Relaxed structures from a DFT study of the fcc Cu(111) / 12 Si atoms per nm² / fcc Cu(111) junction

They can include metastable forms and reference structures, such as a clean host or a free molecule. Learned potentials proposed many of the starting structures, and made any amorphous part.

One of the parted halves (Cu57Si3), relaxed in r2SCAN with the first 24 atoms held:
60
Lattice="8.7585 0 0 -4.3793 7.5851 0 0 0 34" pbc="T T F"
Cu -0.021 0.035 25.102
Cu 4.358 0.035 25.102
Cu 2.168 1.3 25.102
Cu 6.548 1.3 25.102
Cu -0.021 2.564 25.102
Cu 4.358 2.564 25.102
Cu -2.211 3.828 25.102
Cu 2.168 3.828 25.102
Cu -0.021 5.092 25.102
Cu 4.358 5.092 25.102
Cu -2.211 6.356 25.102
Cu 2.168 6.356 25.102
Cu 1.439 0.035 27.166
Cu 5.818 0.035 27.166
Cu -0.751 1.3 27.166
Cu 3.628 1.3 27.166
Cu 1.439 2.564 27.166
Cu 5.818 2.564 27.166
Cu -0.751 3.828 27.166
Cu 3.628 3.828 27.166
Cu -2.941 5.092 27.166
Cu 1.439 5.092 27.166
Cu -0.751 6.356 27.166
Cu 3.628 6.356 27.166
Cu 4.301 0.009 18.928
Cu 0.005 0.068 18.907
Cu 6.53 1.294 18.932
Cu 2.126 1.369 18.867
Si -0.084 2.537 18.926
Cu 4.335 2.59 18.932
Cu -2.176 3.847 18.906
Si 2.238 3.867 18.918
Cu 0.019 5.016 18.881
Cu 4.413 5.129 18.9
Cu 2.179 6.326 18.935
Si -2.196 6.369 18.935
Cu 1.475 0.031 20.989
Cu 5.822 0.031 20.956
Cu -0.732 1.303 20.999
Cu 3.638 1.297 20.984
Cu 1.445 2.579 20.972
Cu 5.811 2.572 20.975
Cu -0.739 3.803 21.009
Cu 3.634 3.845 20.993
Cu -2.928 5.096 20.984
Cu 1.454 5.083 20.995
Cu -0.739 6.326 20.978
Cu 3.644 6.378 20.987
Cu 2.911 0.038 23.048
Cu 7.28 0.035 23.037
Cu 0.723 1.299 23.044
Cu 5.098 1.298 23.032
Cu 2.904 2.56 23.04
Cu 5.095 3.83 23.04
Cu -1.474 5.088 23.048
Cu 2.908 5.097 23.047
Cu -3.668 6.358 23.049
Cu 0.714 6.357 23.029
Cu 7.275 2.563 23.05
Cu 0.714 3.832 23.065
